Relaxed structures from a DFT study of these cases:
- bis(ethylcyclopentadienyl)ruthenium adsorbed on a full inhibitor layer of benzoic acid (bound by PhCOOH + NH2* → C7H5O2* + NH3; 4.3 per nm²) on amorphous Si3N4 with 4.3 NH2 and 4.3 NH per nm²
- the reaction N-H* + Ru(EtCp)2 → N-Ru(EtCp)* + EtCpH (Ru(EtCp)2 = bis(ethylcyclopentadienyl)ruthenium) at a full inhibitor layer of benzoic acid (bound by PhCOOH + NH2* → C7H5O2* + NH3; 4.3 per nm²) on amorphous Si3N4 with 4.3 NH2 and 4.3 NH per nm²
- the reaction [C7H5O2]* + Ru(EtCp)2 → EtCp* + [C7H5O2]Ru(EtCp) (Ru(EtCp)2 = bis(ethylcyclopentadienyl)ruthenium) at a full inhibitor layer of benzoic acid (bound by PhCOOH + NH2* → C7H5O2* + NH3; 4.3 per nm²) on amorphous Si3N4 with 4.3 NH2 and 4.3 NH per nm²
- bis(ethylcyclopentadienyl)ruthenium adsorbed on a full inhibitor layer of benzoic acid (bound by PhCOOH + NH2* → C7H5O2* + NH3; 4.3 per nm²), less one molecule per cell, on amorphous Si3N4 with 4.3 NH2 and 4.3 NH per nm²
- the reaction N-H* + Ru(EtCp)2 → N-Ru(EtCp)* + EtCpH (Ru(EtCp)2 = bis(ethylcyclopentadienyl)ruthenium) at a full inhibitor layer of benzoic acid (bound by PhCOOH + NH2* → C7H5O2* + NH3; 4.3 per nm²), less one molecule per cell, on amorphous Si3N4 with 4.3 NH2 and 4.3 NH per nm²
- the reaction [C7H5O2]* + Ru(EtCp)2 → EtCp* + [C7H5O2]Ru(EtCp) (Ru(EtCp)2 = bis(ethylcyclopentadienyl)ruthenium) at a full inhibitor layer of benzoic acid (bound by PhCOOH + NH2* → C7H5O2* + NH3; 4.3 per nm²), less one molecule per cell, on amorphous Si3N4 with 4.3 NH2 and 4.3 NH per nm²

They can include metastable forms and reference structures, such as a clean host or a free molecule. Learned potentials proposed many of the starting structures, and made any amorphous part.

A slab (C49H61N41O10RuSi31), relaxed in r2SCAN+rVV10 with the first 39 atoms held:
193
Lattice="10.7284 0 0 0.5929 10.8538 0 0 0 32.5" pbc="T T F"
H 2.188 4.547 6
H 5.754 2.33 6.18
H 10.494 4.261 6.169
H 3.997 7.335 6.398
H 6.981 8.052 6.418
H 3.483 2.948 6.589
H 6.258 10.457 6.727
H 5.228 4.859 6.786
Si 1.007 4.577 6.898
H 1.956 8.568 7.009
H 10.335 1.802 7.179
N 3.734 6.919 7.282
Si 5.192 1.868 7.478
N 3.711 2.662 7.536
N 8.811 6.255 7.483
H 2.967 10.382 7.474
N 5.474 0.144 7.553
H 8.732 0.884 7.606
H 11.187 8.916 7.608
N 0.959 6.191 7.706
Si 7.428 7.49 7.714
N 8.138 0.096 7.828
Si 4.791 5.75 7.882
Si 2.231 7.385 7.867
N 10.335 8.554 8.019
N 1.193 3.546 8.275
Si 10.277 6.88 8.401
N 3.258 10.443 8.433
Si 10.619 2.415 8.501
N 6.178 6.616 8.522
Si 6.697 0.455 8.707
N 6.376 2.136 8.839
Si 2.889 3.427 8.774
Si 9.291 9.658 8.783
Si 8.696 4.95 8.914
N 7.897 8.588 8.904
N 9.094 3.269 8.985
N 3.942 4.813 9.137
N 2.371 7.853 9.543
Si 2.27 0.801 9.611
N 0.549 1.143 9.557
Si 3.479 9.264 9.636
Si 7.488 3.035 9.836
N 9.8 5.958 9.791
N 7.268 4.741 9.882
N 3.088 2.271 9.995
N 4.978 8.647 10.025
Si 6.636 8.918 10.033
Si 6.415 6.197 10.214
N 7.107 10.53 10.332
N 9.649 10.539 10.303
Si 3.921 5.094 10.83
N 3.418 10.568 10.805
Si 10.535 0.261 10.887
Si 1.958 7.073 11.111
N 7.035 7.585 11.079
N 4.999 6.296 11.229
N 2.287 5.338 11.274
N 7.762 2.485 11.477
Si 10.014 5.76 11.46
Si 8.43 10.336 11.494
Si 3.662 2.462 11.617
Si 4.701 7.946 11.634
N 0.965 9.679 11.608
N 4.642 3.814 11.669
N 10.487 4.112 11.849
N 11.102 7.058 11.758
N 3.034 7.995 12.148
N 4.749 1.27 12.167
N 10.49 1.361 12.253
Si 9.422 2.751 12.258
Si 1.431 4.234 12.329
N 8.956 8.865 12.332
Si 4.382 10.714 12.251
Si 10.633 8.579 12.437
Si 6.44 1.733 12.529
N 8.691 6.013 12.505
Si 7.938 7.508 12.492
N 2.206 2.701 12.551
H 4.843 4.133 12.616
N 5.279 9.288 12.601
Si 2.14 9.365 12.845
N 7.387 0.373 12.878
Si 1.282 1.385 13.193
N 2.947 10.837 13.305
H 8.757 5.523 13.407
H 5.498 9.173 13.582
H 7.792 10.657 13.691
O 9.003 2.836 13.849
O 6.232 2.693 13.914
O 1.284 4.912 13.855
O 6.991 7.559 13.883
N 0.86 8.821 13.876
O 3.458 5.224 14.362
H 0.925 8.15 14.629
C 2.29 5.231 14.685
O 0.794 1.63 14.761
H 4.77 7.562 14.881
O 5.482 0.869 14.995
C 5.752 2.054 15.012
C 8.935 3.53 14.977
O 8.862 4.743 15.015
H 8.673 0.848 15.072
C 7.498 7.866 15.092
H 6.219 4.758 15.339
H 10.605 6.32 15.296
O 8.691 7.958 15.295
O 2.527 2.684 15.737
C 1.654 1.854 15.79
C 5.095 7.956 15.836
H 1.036 10.277 15.895
C 1.774 5.606 16.025
C 8.708 1.296 16.056
C 6.457 8.116 16.11
C 8.894 2.673 16.176
C 5.659 2.884 16.233
C 0.504 6.164 16.161
C 5.969 4.244 16.258
H 3.104 8.135 16.606
C 4.16 8.253 16.815
C 1.383 10.619 16.864
C 1.407 1.008 16.978
H 3.532 4.92 17.022
H 9.037 10.306 17.092
C 8.584 0.521 17.195
C 2.558 5.369 17.151
H 5.06 1.172 17.367
C 5.307 2.226 17.415
C 8.992 3.263 17.436
C 10.756 6.496 17.422
C 6.866 8.525 17.38
H 9.139 4.334 17.5
C 5.972 4.924 17.469
H 6.224 5.976 17.498
H 9.772 6.945 17.503
H 7.925 8.606 17.583
H 0.761 8.852 17.898
C 1.221 9.828 17.993
C 4.573 8.678 18.073
C 1.853 1.46 18.223
H 2.34 2.427 18.281
C 2.067 5.678 18.411
C 5.929 8.8 18.361
C 8.685 1.107 18.45
C 8.9 2.476 18.572
C 5.288 2.916 18.616
C 5.635 4.264 18.644
C 0.802 6.245 18.55
H 3.833 8.906 18.829
C 1.637 10.286 19.235
H 8.618 0.489 19.337
H 2.676 5.476 19.287
H 8.465 6.203 19.345
C 1.655 0.68 19.353
H 6.255 9.099 19.351
H 5.016 2.4 19.53
H 0.414 6.493 19.533
H 8.986 2.93 19.554
H 5.636 4.809 19.582
H 9.589 8.662 19.589
C 8.286 6.915 20.137
H 1.493 9.664 20.113
H 1.982 1.037 20.323
C 8.878 8.211 20.269
H 6.627 0.313 20.478
C 7.395 6.73 21.237
H 0.415 4.753 21.277
H 6.796 5.853 21.428
C 8.354 8.835 21.449
H 9.503 10.622 21.437
C 6.818 0.304 21.553
H 1.589 7.154 21.607
H 7.016 1.332 21.865
C 8.588 10.241 21.901
Ru 9.415 6.996 21.999
C 7.438 7.908 22.043
C 10.947 5.45 22.079
H 6.499 10.821 22.051
C 0.837 6.727 22.254
H 0.694 9.823 22.273
H 2.299 9.212 22.683
H 6.868 8.082 22.944
H 8.757 10.26 22.982
C 1.371 9.609 23.1
C 10.027 5.258 23.154
H 9.404 4.391 23.308
C 11.034 7.334 23.439
H 1.61 10.549 23.601
C 10.079 6.417 23.987
C 0.73 8.623 24.068
H 10.588 9.083 24.546
H 9.506 6.579 24.888
H 1.436 8.4 24.878

A slab (C49H61N41O10RuSi31), relaxed in r2SCAN+rVV10 with the first 39 atoms held:
193
Lattice="10.7284 0 0 0.5929 10.8538 0 0 0 32.5" pbc="T T F"
H 2.188 4.547 6
H 5.754 2.33 6.18
H 10.494 4.261 6.169
H 3.997 7.335 6.398
H 6.981 8.052 6.418
H 3.483 2.948 6.589
H 6.258 10.457 6.727
H 5.228 4.859 6.786
Si 1.007 4.577 6.898
H 1.956 8.568 7.009
H 10.335 1.802 7.179
N 3.734 6.919 7.282
Si 5.192 1.868 7.478
N 3.711 2.662 7.536
N 8.811 6.255 7.483
H 2.967 10.382 7.474
N 5.474 0.144 7.553
H 8.732 0.884 7.606
H 11.187 8.916 7.608
N 0.959 6.191 7.706
Si 7.428 7.49 7.714
N 8.138 0.096 7.828
Si 4.791 5.75 7.882
Si 2.231 7.385 7.867
N 10.335 8.554 8.019
N 1.193 3.546 8.275
Si 10.277 6.88 8.401
N 3.258 10.443 8.433
Si 10.619 2.415 8.501
N 6.178 6.616 8.522
Si 6.697 0.455 8.707
N 6.376 2.136 8.839
Si 2.889 3.427 8.774
Si 9.291 9.658 8.783
Si 8.696 4.95 8.914
N 7.897 8.588 8.904
N 9.094 3.269 8.985
N 3.942 4.813 9.137
N 2.371 7.853 9.543
Si 2.27 0.801 9.611
N 0.549 1.144 9.558
Si 3.479 9.263 9.636
Si 7.487 3.036 9.836
N 9.799 5.96 9.792
N 7.268 4.742 9.882
N 3.088 2.271 9.994
N 4.978 8.646 10.025
Si 6.636 8.918 10.033
Si 6.415 6.198 10.215
N 7.11 10.529 10.331
N 9.653 10.536 10.301
Si 3.921 5.096 10.831
N 3.417 10.567 10.805
Si 10.537 0.26 10.888
Si 1.957 7.075 11.112
N 7.036 7.585 11.082
N 4.999 6.297 11.229
N 2.287 5.341 11.275
N 7.761 2.487 11.476
Si 10.014 5.761 11.462
Si 8.435 10.328 11.489
Si 3.663 2.464 11.615
Si 4.7 7.947 11.636
N 0.965 9.68 11.611
N 4.644 3.817 11.67
N 10.488 4.112 11.846
N 11.102 7.059 11.761
N 3.034 7.999 12.148
N 4.752 1.269 12.155
Si 4.384 10.715 12.249
N 10.492 1.362 12.254
Si 9.423 2.752 12.257
Si 1.43 4.24 12.333
N 8.959 8.861 12.332
Si 10.636 8.579 12.443
Si 6.444 1.722 12.522
N 2.208 2.708 12.549
N 8.691 6.01 12.511
Si 7.939 7.507 12.496
H 4.844 4.136 12.617
N 5.28 9.288 12.6
Si 2.142 9.369 12.847
N 7.399 0.368 12.868
Si 1.286 1.39 13.19
N 2.949 10.842 13.304
H 8.751 5.518 13.411
H 5.524 9.182 13.576
H 7.81 10.658 13.687
O 9.001 2.846 13.843
O 6.227 2.644 13.932
O 1.265 4.927 13.857
O 6.999 7.563 13.896
N 0.862 8.829 13.881
O 3.432 5.319 14.331
H 0.922 8.166 14.641
C 2.268 5.295 14.667
O 0.81 1.646 14.762
O 5.485 0.767 14.931
H 4.801 7.614 14.932
H 8.798 0.817 15.01
C 5.747 1.954 14.998
C 8.913 3.513 14.987
O 8.82 4.724 15.047
C 7.536 7.83 15.101
O 8.733 7.913 15.281
H 6.139 4.652 15.433
H 10.552 6.331 15.352
O 2.529 2.801 15.648
C 1.671 1.961 15.763
C 5.152 7.967 15.894
C 8.771 1.242 16.005
C 1.771 5.686 16.012
H 1.266 10.3 16.054
C 8.877 2.625 16.164
C 5.625 2.728 16.248
C 0.493 6.215 16.191
C 6.522 8.063 16.153
C 5.888 4.095 16.327
H 3.179 8.231 16.683
H 3.583 5.069 16.947
C 4.24 8.29 16.887
C 1.466 1.197 17.011
H 9.165 10.211 16.981
C 1.572 10.746 16.994
C 8.646 0.429 17.118
C 2.606 5.498 17.11
H 5.068 0.953 17.302
C 5.276 2.012 17.395
C 8.891 3.186 17.441
C 6.964 8.43 17.426
H 8.977 4.262 17.54
C 10.8 6.58 17.464
C 5.832 4.73 17.561
H 6.032 5.793 17.627
H 9.815 7.015 17.586
H 8.029 8.48 17.617
C 4.685 8.673 18.147
C 1.856 1.79 18.213
H 2.242 2.803 18.192
H 1.146 9.006 18.165
C 1.495 10.032 18.182
C 8.649 0.99 18.389
C 2.169 5.83 18.383
C 6.048 8.727 18.421
C 8.782 2.366 18.552
C 5.208 2.655 18.618
C 0.903 6.381 18.563
C 5.495 4.012 18.704
H 3.964 8.928 18.915
H 7.995 6.208 18.957
H 2.823 5.663 19.233
H 8.569 0.356 19.264
C 1.74 1.085 19.399
H 6.398 8.997 19.411
C 1.863 10.629 19.383
H 4.938 2.095 19.507
H 8.783 2.797 19.546
H 0.555 6.654 19.554
H 5.466 4.511 19.665
H 10.212 9.046 19.79
C 7.964 5.979 20.01
H 2.018 1.552 20.337
H 1.78 10.074 20.311
H 9.896 4.906 20.355
H 5.989 6.817 20.647
C 8.967 5.286 20.751
C 9.877 8.962 20.813
H 7.888 9.981 20.767
C 6.901 6.3 20.91
C 8.642 9.454 21.332
Ru 8.711 7.291 21.58
H 0.834 7.885 21.827
C 10.59 8.35 21.89
C 8.522 5.181 22.104
C 7.236 5.804 22.212
H 6.186 10.641 22.31
H 5.848 8.913 22.399
C 8.574 9.148 22.729
H 9.066 4.712 22.909
C 6.14 9.785 22.987
C 9.786 8.464 23.067
H 5.63 5.043 23.371
C 6.364 5.857 23.427
H 5.785 6.785 23.408
C 7.481 9.546 23.671
H 5.358 9.987 23.72
H 10.049 8.102 24.05
H 7.784 10.459 24.199
H 7.376 8.774 24.439
C 7.13 5.749 24.74
H 7.611 4.774 24.838
H 7.912 6.509 24.791
H 6.464 5.877 25.594

A slab (C49H61N41O10RuSi31), relaxed in r2SCAN+rVV10 with the first 39 atoms held:
193
Lattice="10.7284 0 0 0.5929 10.8538 0 0 0 32.5" pbc="T T F"
H 2.188 4.547 6
H 5.754 2.33 6.18
H 10.494 4.261 6.169
H 3.997 7.335 6.398
H 6.981 8.052 6.418
H 3.483 2.948 6.589
H 6.258 10.457 6.727
H 5.228 4.859 6.786
Si 1.007 4.577 6.898
H 1.956 8.568 7.009
H 10.335 1.802 7.179
N 3.734 6.919 7.282
Si 5.192 1.868 7.478
N 3.711 2.662 7.536
N 8.811 6.255 7.483
H 2.967 10.382 7.474
N 5.474 0.144 7.553
H 8.732 0.884 7.606
H 11.187 8.916 7.608
N 0.959 6.191 7.706
Si 7.428 7.49 7.714
N 8.138 0.096 7.828
Si 4.791 5.75 7.882
Si 2.231 7.385 7.867
N 10.335 8.554 8.019
N 1.193 3.546 8.275
Si 10.277 6.88 8.401
N 3.258 10.443 8.433
Si 10.619 2.415 8.501
N 6.178 6.616 8.522
Si 6.697 0.455 8.707
N 6.376 2.136 8.839
Si 2.889 3.427 8.774
Si 9.291 9.658 8.783
Si 8.696 4.95 8.914
N 7.897 8.588 8.904
N 9.094 3.269 8.985
N 3.942 4.813 9.137
N 2.371 7.853 9.543
Si 2.271 0.802 9.611
N 0.549 1.143 9.556
Si 3.479 9.263 9.636
Si 7.488 3.036 9.837
N 9.801 5.957 9.791
N 7.268 4.741 9.882
N 3.089 2.27 9.995
N 4.978 8.646 10.024
Si 6.636 8.919 10.032
Si 6.415 6.198 10.214
N 7.107 10.53 10.332
N 9.65 10.54 10.302
Si 3.921 5.094 10.831
N 3.419 10.568 10.805
Si 10.536 0.26 10.886
Si 1.958 7.072 11.111
N 7.034 7.586 11.08
N 4.999 6.295 11.229
N 2.287 5.338 11.273
N 7.762 2.486 11.478
Si 10.015 5.76 11.46
Si 8.431 10.336 11.493
Si 3.663 2.462 11.617
Si 4.702 7.946 11.634
N 0.966 9.679 11.606
N 4.643 3.814 11.669
N 11.103 7.058 11.758
N 10.487 4.112 11.854
N 3.034 7.995 12.147
N 4.75 1.27 12.168
N 10.492 1.36 12.252
Si 9.423 2.748 12.261
Si 1.432 4.234 12.331
N 8.958 8.865 12.329
Si 4.384 10.714 12.25
Si 10.634 8.58 12.435
Si 6.441 1.732 12.531
N 8.691 6.013 12.503
Si 7.939 7.509 12.491
N 2.207 2.7 12.551
H 4.845 4.133 12.616
N 5.28 9.287 12.599
Si 2.141 9.365 12.843
N 7.389 0.372 12.876
Si 1.283 1.384 13.192
N 2.948 10.836 13.304
H 8.759 5.524 13.405
H 5.508 9.174 13.579
H 7.804 10.66 13.694
O 6.233 2.69 13.916
O 9.005 2.823 13.854
O 1.289 4.914 13.856
O 6.997 7.564 13.884
N 0.86 8.823 13.874
O 3.466 5.225 14.352
H 0.922 8.154 14.629
C 2.3 5.233 14.681
O 0.797 1.629 14.76
H 4.786 7.578 14.892
O 5.489 0.862 14.996
C 5.758 2.048 15.015
C 8.946 3.527 14.977
O 8.878 4.741 15.006
H 8.688 0.84 15.109
C 7.515 7.86 15.092
H 6.238 4.748 15.349
H 10.618 6.326 15.309
O 8.709 7.945 15.287
O 2.527 2.698 15.727
C 1.657 1.865 15.786
C 5.118 7.958 15.851
H 1.1 10.26 15.904
C 1.793 5.61 16.023
C 8.731 1.303 16.086
C 6.482 8.107 16.118
C 8.913 2.682 16.185
C 5.665 2.875 16.237
C 0.525 6.172 16.17
C 5.982 4.233 16.265
H 3.132 8.137 16.633
C 4.189 8.246 16.839
C 1.43 10.619 16.872
C 1.417 1.027 16.981
H 3.558 4.923 17.007
C 2.585 5.373 17.144
C 8.624 0.543 17.238
H 9.078 10.326 17.154
H 5.054 1.164 17.366
C 5.306 2.217 17.417
C 9.019 3.29 17.436
C 10.79 6.508 17.433
C 6.901 8.499 17.39
H 9.161 4.362 17.483
C 5.984 4.912 17.478
H 6.241 5.962 17.51
H 9.809 6.963 17.521
H 7.961 8.574 17.588
H 0.854 8.843 17.919
C 1.282 9.834 18.007
C 4.612 8.651 18.1
C 1.838 1.503 18.225
H 2.295 2.485 18.278
C 2.106 5.684 18.407
C 5.97 8.764 18.381
C 8.736 1.147 18.484
C 8.943 2.519 18.584
C 5.286 2.905 18.618
C 0.844 6.256 18.556
C 5.639 4.251 18.651
H 3.878 8.871 18.864
C 1.676 10.315 19.248
H 2.722 5.483 19.278
H 8.684 0.542 19.381
C 1.653 0.729 19.36
H 8.606 6.194 19.356
H 6.303 9.047 19.373
H 5.006 2.388 19.53
H 0.466 6.508 19.542
H 9.038 2.988 19.558
H 5.637 4.794 19.589
H 9.612 8.702 19.623
C 8.371 6.899 20.139
H 1.544 9.698 20.131
H 1.958 1.105 20.33
C 8.901 8.222 20.283
H 6.617 0.273 20.376
C 7.465 6.672 21.219
H 0.5 4.824 21.371
H 6.912 5.763 21.401
C 6.707 0.258 21.463
C 8.321 8.821 21.451
H 9.411 10.646 21.521
H 1.61 7.265 21.631
H 6.834 1.288 21.802
C 8.475 10.236 21.91
H 6.36 10.733 21.87
Ru 9.449 7.035 22.022
C 7.435 7.851 22.026
C 11.017 5.536 22.154
H 0.668 9.929 22.216
C 0.872 6.835 22.292
H 2.279 9.356 22.657
H 6.844 7.996 22.919
H 8.555 10.261 23.001
C 1.341 9.75 23.055
C 10.096 5.354 23.231
H 9.489 4.479 23.406
C 11.048 7.465 23.456
H 1.56 10.708 23.528
C 10.113 6.541 24.027
C 0.71 8.784 24.047
H 10.555 9.24 24.503
H 9.525 6.719 24.916
H 1.412 8.6 24.87

A slab (C42H58N42O8RuSi31), relaxed in r2SCAN+rVV10 with the first 39 atoms held:
182
Lattice="10.7284 0 0 0.5929 10.8538 0 0 0 32.5" pbc="T T F"
H 2.188 4.547 6
H 5.754 2.33 6.18
H 10.494 4.261 6.169
H 3.997 7.335 6.398
H 6.981 8.052 6.418
H 3.483 2.948 6.589
H 6.258 10.457 6.727
H 5.228 4.859 6.786
Si 1.007 4.577 6.898
H 1.956 8.568 7.009
H 10.335 1.802 7.179
N 3.734 6.919 7.282
Si 5.192 1.868 7.478
N 3.711 2.662 7.536
N 8.811 6.255 7.483
H 2.967 10.382 7.474
N 5.474 0.144 7.553
H 8.732 0.884 7.606
H 11.187 8.916 7.608
N 0.959 6.191 7.706
Si 7.428 7.49 7.714
N 8.138 0.096 7.828
Si 4.791 5.75 7.882
Si 2.231 7.385 7.867
N 10.335 8.554 8.019
N 1.193 3.546 8.275
Si 10.277 6.88 8.401
N 3.258 10.443 8.433
Si 10.619 2.415 8.501
N 6.178 6.616 8.522
Si 6.697 0.455 8.707
N 6.376 2.136 8.839
Si 2.889 3.427 8.774
Si 9.291 9.658 8.783
Si 8.696 4.95 8.914
N 7.897 8.588 8.904
N 9.094 3.269 8.985
N 3.942 4.813 9.137
N 2.371 7.853 9.543
Si 2.258 0.797 9.613
N 0.536 1.14 9.567
Si 3.479 9.263 9.634
Si 7.491 3.033 9.836
N 9.8 5.961 9.787
N 7.272 4.741 9.888
N 3.087 2.263 9.988
N 4.978 8.643 10.02
Si 6.638 8.917 10.036
Si 6.419 6.198 10.211
N 7.108 10.529 10.342
N 9.646 10.509 10.319
Si 3.933 5.092 10.829
N 3.403 10.563 10.807
Si 10.521 0.263 10.906
Si 1.962 7.075 11.109
N 7.046 7.582 11.079
N 5.006 6.296 11.232
N 2.302 5.344 11.273
N 7.757 2.465 11.465
Si 10.033 5.752 11.452
Si 8.428 10.313 11.513
Si 3.666 2.456 11.606
N 4.657 3.801 11.647
Si 4.7 7.948 11.631
N 0.949 9.68 11.633
N 10.522 4.109 11.801
N 11.105 7.058 11.752
N 4.741 1.26 12.173
N 3.033 7.996 12.153
N 10.476 1.364 12.275
Si 9.416 2.777 12.294
Si 1.443 4.222 12.299
Si 4.363 10.712 12.253
N 8.942 8.84 12.388
Si 6.436 1.713 12.489
N 2.211 2.69 12.533
N 8.727 6.009 12.522
Si 7.922 7.476 12.51
Si 10.629 8.564 12.455
H 4.85 4.114 12.598
N 5.281 9.298 12.58
N 7.397 0.374 12.888
Si 2.128 9.36 12.859
Si 1.282 1.388 13.195
H 8.571 5.276 13.215
N 2.929 10.834 13.314
H 5.533 9.193 13.553
H 7.832 10.685 13.725
O 6.892 7.491 13.843
O 6.261 2.69 13.865
N 9.003 3.329 13.868
O 1.341 4.88 13.859
N 0.859 8.792 13.893
O 3.562 5.067 14.193
H 8.349 2.8 14.423
H 9.808 3.571 14.433
C 2.422 5.183 14.595
H 4.515 7.626 14.645
H 0.937 8.107 14.631
O 0.744 1.772 14.731
C 5.884 2.1 15.023
O 5.601 0.924 15.101
C 7.242 7.69 15.129
H 7.031 4.584 15.235
H 10.745 6.145 15.458
O 8.371 7.511 15.535
C 4.792 8.179 15.535
O 2.764 2.186 15.64
C 1.562 2.121 15.749
C 2.072 5.696 15.939
H 2.785 8.823 15.945
C 6.125 8.21 15.957
H 9.601 1.989 16.228
C 5.943 3.001 16.2
C 6.603 4.231 16.166
C 0.791 6.18 16.216
C 3.817 8.83 16.277
H 4.047 5.345 16.681
C 3.062 5.727 16.92
C 0.822 2.468 16.985
C 10.158 2.396 17.062
C 6.449 8.82 17.168
C 6.737 4.977 17.333
H 7.293 5.907 17.31
H 9.644 9.55 17.332
H 4.86 1.592 17.382
C 5.381 2.542 17.393
C 0.519 6.731 17.46
H 7.478 8.81 17.505
C 4.154 9.479 17.459
H 10.267 7.146 17.659
C 5.465 9.442 17.921
H 2.632 2.999 17.988
H 3.389 9.999 18.025
C 1.554 2.943 18.074
C 9.503 2.838 18.201
C 2.772 6.239 18.175
H 8.422 2.79 18.253
C 9.685 10.032 18.298
C 1.507 6.751 18.442
H 7.089 0.153 18.464
C 5.479 3.311 18.543
C 6.173 4.519 18.518
H 3.542 6.254 18.939
H 5.73 9.909 18.864
C 8.643 10.794 18.907
H 1.023 9.554 19.003
C 0.897 3.37 19.216
C 10.804 10.04 19.182
C 10.236 3.331 19.275
H 7.042 7.241 19.283
H 6.279 5.098 19.428
H 1.277 7.17 19.417
H 5.024 2.968 19.465
H 9.544 6.253 19.541
H 1.465 3.758 20.053
C 7.713 7.408 20.111
C 8.517 0.427 20.171
H 9.724 3.685 20.163
C 9.039 6.899 20.242
Ru 9.105 9.093 20.199
C 10.451 10.81 20.329
H 5.794 0.92 20.363
H 7.858 2.372 20.672
C 7.792 1.359 21.09
H 10.5 0.172 21.171
C 6.323 1.017 21.313
C 7.428 8.194 21.267
C 9.571 7.381 21.477
H 6.495 8.699 21.473
H 6.225 0.07 21.843
H 5.826 1.796 21.895
H 10.558 7.168 21.862
H 8.316 1.39 22.05
C 8.576 8.186 22.122
H 10.478 9.934 23.186
C 8.655 8.812 23.48
H 7.989 9.68 23.505
C 10.058 9.227 23.902
H 10.729 8.367 23.953
H 8.253 8.101 24.213
H 10.046 9.694 24.887

A slab (C42H58N42O8RuSi31), relaxed in r2SCAN+rVV10 with the first 39 atoms held:
182
Lattice="10.7284 0 0 0.5929 10.8538 0 0 0 32.5" pbc="T T F"
H 2.188 4.547 6
H 5.754 2.33 6.18
H 10.494 4.261 6.169
H 3.997 7.335 6.398
H 6.981 8.052 6.418
H 3.483 2.948 6.589
H 6.258 10.457 6.727
H 5.228 4.859 6.786
Si 1.007 4.577 6.898
H 1.956 8.568 7.009
H 10.335 1.802 7.179
N 3.734 6.919 7.282
Si 5.192 1.868 7.478
N 3.711 2.662 7.536
N 8.811 6.255 7.483
H 2.967 10.382 7.474
N 5.474 0.144 7.553
H 8.732 0.884 7.606
H 11.187 8.916 7.608
N 0.959 6.191 7.706
Si 7.428 7.49 7.714
N 8.138 0.096 7.828
Si 4.791 5.75 7.882
Si 2.231 7.385 7.867
N 10.335 8.554 8.019
N 1.193 3.546 8.275
Si 10.277 6.88 8.401
N 3.258 10.443 8.433
Si 10.619 2.415 8.501
N 6.178 6.616 8.522
Si 6.697 0.455 8.707
N 6.376 2.136 8.839
Si 2.889 3.427 8.774
Si 9.291 9.658 8.783
Si 8.696 4.95 8.914
N 7.897 8.588 8.904
N 9.094 3.269 8.985
N 3.942 4.813 9.137
N 2.371 7.853 9.543
Si 2.259 0.797 9.612
N 0.539 1.14 9.561
Si 3.48 9.262 9.633
Si 7.49 3.034 9.838
N 9.799 5.964 9.788
N 7.271 4.741 9.887
N 3.083 2.266 9.992
N 4.977 8.638 10.01
Si 6.635 8.919 10.034
Si 6.42 6.199 10.212
N 7.108 10.529 10.34
N 9.646 10.513 10.314
Si 3.932 5.092 10.83
N 3.409 10.562 10.806
Si 10.522 0.268 10.899
Si 1.964 7.077 11.112
N 7.04 7.586 11.084
N 5.007 6.295 11.232
N 2.305 5.346 11.282
N 7.753 2.471 11.47
Si 10.033 5.755 11.453
Si 8.431 10.312 11.507
Si 3.663 2.458 11.61
Si 4.706 7.948 11.626
N 0.956 9.683 11.616
N 4.653 3.804 11.655
N 10.522 4.11 11.797
N 11.107 7.062 11.755
N 4.744 1.264 12.166
N 3.039 8.002 12.151
N 10.474 1.372 12.262
Si 9.413 2.784 12.298
Si 1.44 4.224 12.307
Si 4.369 10.716 12.25
Si 10.635 8.573 12.449
N 8.948 8.841 12.382
Si 6.44 1.71 12.488
N 2.211 2.691 12.548
N 8.719 6.006 12.516
Si 7.925 7.478 12.511
H 4.84 4.116 12.607
N 5.285 9.303 12.566
Si 2.133 9.371 12.847
N 7.402 0.369 12.883
Si 1.277 1.388 13.197
H 8.601 5.298 13.242
N 2.936 10.841 13.312
H 5.653 9.221 13.502
H 7.816 10.669 13.708
O 6.257 2.653 13.888
N 9.005 3.323 13.877
O 1.311 4.894 13.854
O 6.911 7.538 13.859
N 0.861 8.829 13.884
O 3.521 4.946 14.281
H 8.302 2.843 14.415
H 9.81 3.519 14.462
C 2.377 5.172 14.62
O 0.726 1.724 14.72
H 4.603 8.029 14.722
H 0.938 8.19 14.662
O 5.543 0.839 15.02
C 5.816 2.024 15.004
H 9.293 0.82 15.17
C 7.285 7.5 15.155
H 10.694 6.234 15.343
H 6.94 4.496 15.402
O 8.361 7.072 15.514
C 4.973 8.387 15.674
C 1.141 1.278 15.931
C 2.01 5.821 15.897
C 0.736 6.363 16.093
C 6.281 8.096 16.07
C 9.485 0.526 16.195
C 5.758 2.884 16.202
H 3.132 9.359 16.193
O 2.278 1.39 16.316
C 6.409 4.118 16.267
C 4.136 9.108 16.512
H 8.062 10.749 16.584
C 0.041 0.679 16.723
H 3.964 5.522 16.709
C 2.987 5.955 16.881
C 9.067 10.845 16.981
H 4.572 1.433 17.228
C 0.474 7.106 17.235
C 5.074 2.387 17.313
H 9.371 4.474 17.366
H 10.227 7.563 17.353
C 6.707 8.45 17.352
C 6.387 4.841 17.453
H 6.93 5.774 17.524
H 7.717 8.195 17.647
C 4.586 9.505 17.765
C 0.313 0.261 18.025
C 2.703 6.657 18.043
C 9.706 3.946 18.248
C 1.459 7.259 18.204
C 5.86 9.15 18.197
C 9.344 10.441 18.284
H 1.314 0.402 18.413
H 1.141 4.495 18.361
H 3.933 10.08 18.411
C 5.018 3.136 18.477
C 5.679 4.358 18.548
C 0.301 3.962 18.779
H 3.467 6.766 18.804
C 10.63 10.562 18.801
H 7.859 2.894 18.944
H 8.552 10.04 18.906
C 8.903 3.12 19.09
H 1.254 7.851 19.088
H 6.198 9.438 19.187
H 4.467 2.766 19.333
H 5.653 4.929 19.468
H 9.309 7.616 19.514
H 10.836 10.25 19.819
C 0.328 3.153 19.959
C 9.733 2.636 20.145
H 2.803 4.428 20.058
H 2.079 2.011 20.289
Ru 9.66 4.8 20.27
H 7.145 6.309 20.432
C 9.282 6.955 20.367
C 1.531 2.824 20.786
H 9.425 1.977 20.944
C 8.136 6.257 20.857
C 2.475 4.001 21.008
H 0.669 6.996 21.111
C 10.388 6.629 21.211
H 6.777 3.434 21.337
H 3.364 3.691 21.563
H 1.971 4.79 21.568
H 1.2 2.426 21.75
H 5.767 4.8 21.817
C 8.524 5.49 22.005
C 6.452 4.035 22.189
C 9.92 5.731 22.216
H 5.889 3.398 22.873
C 7.649 4.662 22.892
H 10.511 5.303 23.014
H 8.263 3.879 23.346
H 7.293 5.288 23.72
